Relaxed crystal structures

Tl2Ga3Al3Te10 (R32), relaxed in r2SCAN:
{"group": "R32", "cell": {"a": 15.123, "c": 18.412}, "sites": [["Tl", "3a", 0, 0, 0], ["Tl", "9e", 0.2542, 0, 0.5], ["Ga", "18f", 0.8123, 0.9343, 0.2676], ["Al", "18f", 0.0647, 0.7469, 0.0826], ["Te", "6c", 0, 0, 0.3278], ["Te", "18f", 0.136, 0.7719, 0.9459], ["Te", "18f", 0.1124, 0.9274, 0.13], ["Te", "9d", 0.4365, 0, 0], ["Te", "9e", 0.8097, 0, 0.5]]}

BaGa2Al2Se7 (Pmn21), relaxed in r2SCAN:
{"group": "Pmn2_1", "cell": {"a": 15.553, "b": 6.573, "c": 6.27}, "sites": [["Ba", "2a", 0, 0.3527, 0], ["Ga", "4b", 0.248, 0.3158, 0.3753], ["Al", "4b", 0.1205, 0.8297, 0.3595], ["Se", "2a", 0, 0.6421, 0.4823], ["Se", "4b", 0.2455, 0.3241, -0.0193], ["Se", "4b", 0.115, 0.8052, -0.0193], ["Se", "4b", 0.3868, 0.8251, -0.0308]]}

PbGa2Al2O7 (C2/c), relaxed in r2SCAN:
{"group": "C2/c", "cell": {"a": 13.255, "b": 9.207, "c": 5.631, "beta": 105.23}, "sites": [["Pb", "4e", 0, 0.8067, 0.25], ["Al", "8f", 0.1666, 0.0834, 0.2966], ["Ga", "8f", 0.1228, 0.4358, 0.2671], ["O", "4e", 0, 0.5303, 0.25], ["O", "8f", 0.1211, 0.0414, 0.5544], ["O", "8f", 0.1233, 0.251, 0.166], ["O", "8f", 0.1946, 0.4417, 0.6026]]}

Pb3Ga4Al6GeO20 (C2/m), relaxed in r2SCAN:
{"group": "I2/m", "cell": {"a": 14.589, "b": 11.471, "c": 5.007, "beta": 89.85}, "sites": [["Pb", "2a", 0, 0, 0], ["Pb", "4i", 0.2759, 0, 0.0462], ["Ge", "2b", 0, 0.5, 0], ["Al", "4h", 0, 0.3668, 0.5], ["Al", "8j", 0.3582, 0.364, 0.9865], ["Ga", "8j", 0.1368, 0.2864, 0.0309], ["O", "4i", 0.4342, 0, 0.1751], ["O", "4i", 0.9004, 0, 0.5863], ["O", "8j", 0.2442, 0.3624, 0.102], ["O", "8j", 0.4166, 0.2443, 0.1369], ["O", "8j", 0.8641, 0.1451, 0.1378], ["O", "8j", 0.932, 0.3837, 0.1797]]}

Pb3Ga4Al6HfO20 (C2/m), relaxed in r2SCAN:
{"group": "I2/m", "cell": {"a": 14.511, "b": 11.609, "c": 5.109, "beta": 90.03}, "sites": [["Pb", "2a", 0, 0, 0], ["Pb", "4i", 0.2747, 0, 0.0466], ["Hf", "2b", 0, 0.5, 0], ["Al", "4h", 0, 0.3603, 0.5], ["Al", "8j", 0.3581, 0.365, 0.991], ["Ga", "8j", 0.139, 0.2791, 0.0266], ["O", "4i", 0.432, 0, 0.1516], ["O", "4i", 0.8988, 0, 0.5936], ["O", "8j", 0.2437, 0.3602, 0.1056], ["O", "8j", 0.4179, 0.2491, 0.1491], ["O", "8j", 0.863, 0.1415, 0.1476], ["O", "8j", 0.9275, 0.3731, 0.1945]]}

TlAg2Ga3Al4S12 (P21), relaxed in r2SCAN:
{"group": "P2_1", "cell": {"a": 13.39, "b": 6.17, "c": 13.85, "beta": 119.24}, "sites": [["Tl", "2a", 0.3332, 0.07, 0.6779], ["Ag", "2a", 0.9366, 0.3747, 0.1369], ["Ag", "2a", 0.195, 0.3725, 0.0555], ["Ga", "2a", 0.5608, 0.3838, 0.5968], ["Ga", "2a", 0.0304, 0.3844, 0.4383], ["Ga", "2a", 0.4073, 0.3905, 0.9722], ["Al", "2a", 0.2588, 0.3811, 0.3743], ["Al", "2a", 0.1086, 0.3666, 0.7406], ["Al", "2a", 0.6282, 0.3704, 0.8803], ["Al", "2a", 0.8609, 0.3637, 0.8037], ["S", "2a", 0.5606, 0.0003, 0.5821], ["S", "2a", 0.7865, -0.0248, 0.4985], ["S", "2a", 0.0185, 0.003, 0.4306], ["S", "2a", 0.2612, 0.0031, 0.3687], ["S", "2a", 0.499, -0.0126, 0.2881], ["S", "2a", 0.7141, -0.0126, 0.2017], ["S", "2a", 0.9585, 0.9645, 0.1433], ["S", "2a", 0.1882, 0.962, 0.0683], ["S", "2a", 0.4098, 0.0084, 0.987], ["S", "2a", 0.6048, 0.0086, 0.8803], ["S", "2a", 0.8548, 0.0009, 0.7969], ["S", "2a", 0.1157, 0.0052, 0.722]]}

TlAg2Ga3Al4Se12 (P21), relaxed in r2SCAN:
{"group": "P2_1", "cell": {"a": 14.04, "b": 6.486, "c": 14.48, "beta": 119.47}, "sites": [["Tl", "2a", 0.3326, 0.1139, 0.6757], ["Ag", "2a", 0.94, 0.3721, 0.1437], ["Ag", "2a", 0.203, 0.3692, 0.0598], ["Ga", "2a", 0.5621, 0.3846, 0.5959], ["Ga", "2a", 0.0282, 0.385, 0.4367], ["Ga", "2a", 0.4089, 0.3898, 0.9737], ["Al", "2a", 0.2582, 0.3819, 0.3733], ["Al", "2a", 0.1093, 0.366, 0.7412], ["Al", "2a", 0.6291, 0.3704, 0.8804], ["Al", "2a", 0.8621, 0.3643, 0.8046], ["Se", "2a", 0.5595, -0.0019, 0.5869], ["Se", "2a", 0.7874, -0.0114, 0.4984], ["Se", "2a", 0.024, 0.0006, 0.432], ["Se", "2a", 0.2588, 0.0001, 0.3729], ["Se", "2a", 0.4993, 0.0003, 0.2894], ["Se", "2a", 0.7124, -0.0023, 0.2025], ["Se", "2a", 0.9538, 0.9665, 0.1379], ["Se", "2a", 0.1846, 0.9643, 0.0637], ["Se", "2a", 0.405, 0.0053, 0.9815], ["Se", "2a", 0.5994, 0.0058, 0.8741], ["Se", "2a", 0.858, 0.9974, 0.8018], ["Se", "2a", 0.1234, 0.0016, 0.7252]]}

TlGaAl2S5 (Pna21), relaxed in r2SCAN:
{"group": "Pna2_1", "cell": {"a": 12.685, "b": 11.233, "c": 6.009}, "sites": [["Tl", "4a", 0.9298, 0.9036, 0.02], ["Ga", "4a", 0.968, 0.5981, 0.4342], ["Al", "4a", 0.2105, 0.4143, 0.4409], ["Al", "4a", 0.2175, 0.7337, 0.4189], ["S", "4a", 0.9492, 0.2358, 0.027], ["S", "4a", 0.1925, 0.0711, 0.0258], ["S", "4a", 0.9638, 0.5822, 0.0455], ["S", "4a", 0.2036, 0.4052, 0.0544], ["S", "4a", 0.2289, 0.7399, 0.047]]}

Tl2AgGa3Al4S12 (P21), relaxed in r2SCAN:
{"group": "P2_1", "cell": {"a": 9.834, "b": 6.141, "c": 17.127, "beta": 91.57}, "sites": [["Tl", "2a", 0.9868, -0.012, 0.9066], ["Tl", "2a", 0.1086, -0.011, 0.5474], ["Ag", "2a", 0.5385, 0.3885, 0.2295], ["Ga", "2a", 0.3738, 0.3852, 0.6484], ["Ga", "2a", 0.6946, 0.3742, 0.8026], ["Ga", "2a", 0.3138, 0.3793, 0.8698], ["Al", "2a", 0.612, 0.3998, 0.0064], ["Al", "2a", 0.1757, 0.4049, 0.2991], ["Al", "2a", 0.4538, 0.4048, 0.4408], ["Al", "2a", 0.0395, 0.3854, 0.7297], ["S", "2a", 0.6059, 0.0217, 0.0127], ["S", "2a", 0.2407, 0.0047, 0.0808], ["S", "2a", 0.8972, -0.0008, 0.1501], ["S", "2a", 0.5345, 0.9784, 0.2282], ["S", "2a", 0.1764, 0.0231, 0.2949], ["S", "2a", 0.8395, 0.0022, 0.3718], ["S", "2a", 0.473, 0.0261, 0.4382], ["S", "2a", 0.7607, -0.0062, 0.5795], ["S", "2a", 0.3808, 0.0167, 0.6369], ["S", "2a", 0.0376, 0.0183, 0.7243], ["S", "2a", 0.7025, 0.0078, 0.803], ["S", "2a", 0.3088, 0.0119, 0.8773]]}

Tl2AgGa3Al4S12 (P1), relaxed in r2SCAN:
{"group": "P1", "cell": {"a": 9.283, "b": 7.446, "c": 8.515, "alpha": 77.25, "beta": 66.08, "gamma": 89.84}, "sites": [["Tl", "1a", 0.015, 0, 0.98], ["Tl", "1a", 0.8951, 0.4826, 1.0602], ["Ag", "1a", 0.5939, 0.0995, 0.5622], ["Ga", "1a", 0.5879, 0.6166, 0.5352], ["Ga", "1a", 0.3194, 0.8931, 0.397], ["Ga", "1a", 0.3172, 0.4013, 0.4023], ["Al", "1a", 0.8912, 0.8459, 0.6369], ["Al", "1a", 0.8923, 0.3308, 0.6382], ["Al", "1a", 0.4744, 0.7625, 0.9591], ["Al", "1a", 0.4779, 0.2545, 0.9585], ["S", "1a", 0.5683, 0.8921, 0.3772], ["S", "1a", 0.5647, 0.4088, 0.3883], ["S", "1a", 0.1202, 0.8189, 0.6666], ["S", "1a", 0.1192, 0.3407, 0.6722], ["S", "1a", 0.7239, 0.7749, 0.9241], ["S", "1a", 0.7262, 0.2566, 0.9257], ["S", "1a", 0.2825, 0.6825, 0.243], ["S", "1a", 0.298, 0.1899, 0.2466], ["S", "1a", 0.8513, 0.6234, 0.4966], ["S", "1a", 0.8857, 0.1296, 0.4774], ["S", "1a", 0.4148, 0.5392, 0.835], ["S", "1a", 0.3882, 0.033, 0.8678]]}
